Relaxed crystal structures

Ag2Zn(SCN)4 (C2/c), relaxed in r2SCAN+rVV10:
{"group": "C2/c", "cell": {"a": 19.715, "b": 7.647, "c": 7.529, "beta": 97.7}, "sites": [["Ag", "8f", 0.2076, 0.1013, 0.2736], ["Zn", "4e", 0, 0.6655, 0.25], ["C", "8f", 0.082, 0.0544, 0.97], ["C", "8f", 0.1254, 0.4631, 0.1553], ["N", "8f", 0.045, 0.8296, 0.4259], ["N", "8f", 0.0728, 0.483, 0.6848], ["S", "8f", 0.1338, 0.1065, 0.5364], ["S", "8f", 0.1987, 0.3896, 0.1046]]}
